Relaxed surfaces of TcMn3Sb2 (P-4m2)

Miller indices refer to the conventional cell with roughly a = 4.1 Å, c = 6.6 Å. A slab's termination, or an adsorbate's site, needn't be the most stable one. Unless it was free, the lattice is the bulk crystal's, which may come from another functional.

A (001) slab (6 Mn, 4 Sb and 2 Tc atoms, net moment 8.7 μB), relaxed in RPBE:
12
Lattice="4.0495 0 0 0 4.0495 0 0 0 24.9027" pbc="T T F"
Sb 0 2.025 7.132
Mn 2.025 0 7.459
Tc 0 0 9.15
Mn 2.025 2.025 9.152
Mn 0 2.025 10.973
Sb 2.025 0 11.106
Sb 0 2.025 13.796
Mn 2.025 0 13.929
Tc 0 0 15.753
Mn 2.025 2.025 15.751
Mn 0 2.025 17.444
Sb 2.025 0 17.771

A (001) slab with C added as an adsorbate (1 C, 12 Mn, 8 Sb and 4 Tc atoms, net moment 16.3 μB), relaxed in RPBE with the first 16 atoms held:
25
Lattice="4.0495 4.0495 0 -4.0495 4.0495 0 0 0 24.9027" pbc="T T F"
Sb 0 2.025 5.882
Sb 0 6.074 5.882
Mn -2.025 4.05 6.209
Mn 2.025 4.05 6.209
Tc 0 0 7.9
Mn -2.025 2.025 7.902
Mn 2.025 2.025 7.902
Tc 0 4.05 7.9
Mn 0 2.025 9.723
Mn 0 6.074 9.723
Sb -2.025 4.05 9.856
Sb 2.025 4.05 9.856
Sb 0 2.025 12.546
Sb 0 6.074 12.546
Mn -2.025 4.05 12.679
Mn 2.025 4.05 12.679
Mn -2.025 2.025 14.444
Mn 2.025 2.025 14.446
Tc 0 0 14.515
Tc 0 4.05 14.515
Mn -0.122 2.025 16.122
Mn 0.122 6.074 16.122
C -2.025 2.025 16.449
Sb 2.025 3.787 16.662
Sb -2.025 4.312 16.662

A (001) slab with C added as an adsorbate (1 C, 12 Mn, 8 Sb and 4 Tc atoms, net moment 14.6 μB), relaxed in RPBE with the first 16 atoms held:
25
Lattice="4.0495 4.0495 0 -4.0495 4.0495 0 0 0 24.9027" pbc="T T F"
Sb 0 2.025 5.882
Sb 0 6.074 5.882
Mn -2.025 4.05 6.209
Mn 2.025 4.05 6.209
Tc 0 0 7.9
Mn -2.025 2.025 7.902
Mn 2.025 2.025 7.902
Tc 0 4.05 7.9
Mn 0 2.025 9.723
Mn 0 6.074 9.723
Sb -2.025 4.05 9.856
Sb 2.025 4.05 9.856
Sb 0 2.025 12.546
Sb 0 6.074 12.546
Mn -2.025 4.05 12.679
Mn 2.025 4.05 12.679
Tc 0 0 14.467
Mn -2.025 2.025 14.528
Mn 2.025 2.025 14.528
Tc 0 4.05 14.552
Mn 0 1.923 16.264
Mn 0 6.177 16.264
C 0 0 16.533
Sb -1.724 4.05 16.85
Sb 1.724 4.05 16.85

A (001) slab with CO added as an adsorbate (1 C, 12 Mn, 1 O, 8 Sb and 4 Tc atoms, net moment 16.2 μB), relaxed in RPBE with the first 16 atoms held:
26
Lattice="4.0495 4.0495 0 -4.0495 4.0495 0 0 0 24.9027" pbc="T T F"
Sb 0 2.025 5.882
Sb 0 6.074 5.882
Mn -2.025 4.05 6.209
Mn 2.025 4.05 6.209
Tc 0 0 7.9
Mn -2.025 2.025 7.902
Mn 2.025 2.025 7.902
Tc 0 4.05 7.9
Mn 0 2.025 9.723
Mn 0 6.074 9.723
Sb -2.025 4.05 9.856
Sb 2.025 4.05 9.856
Sb 0 2.025 12.546
Sb 0 6.074 12.546
Mn -2.025 4.05 12.679
Mn 2.025 4.05 12.679
Tc 0 0.045 14.498
Mn -1.983 2.025 14.501
Mn 1.983 2.025 14.501
Tc 0 4.004 14.498
Mn 0 6.074 16.102
Mn 0 2.025 16.403
Sb -2.025 4.049 16.525
Sb 2.025 4.049 16.525
C 0 2.024 18.331
O 0 2.023 19.491
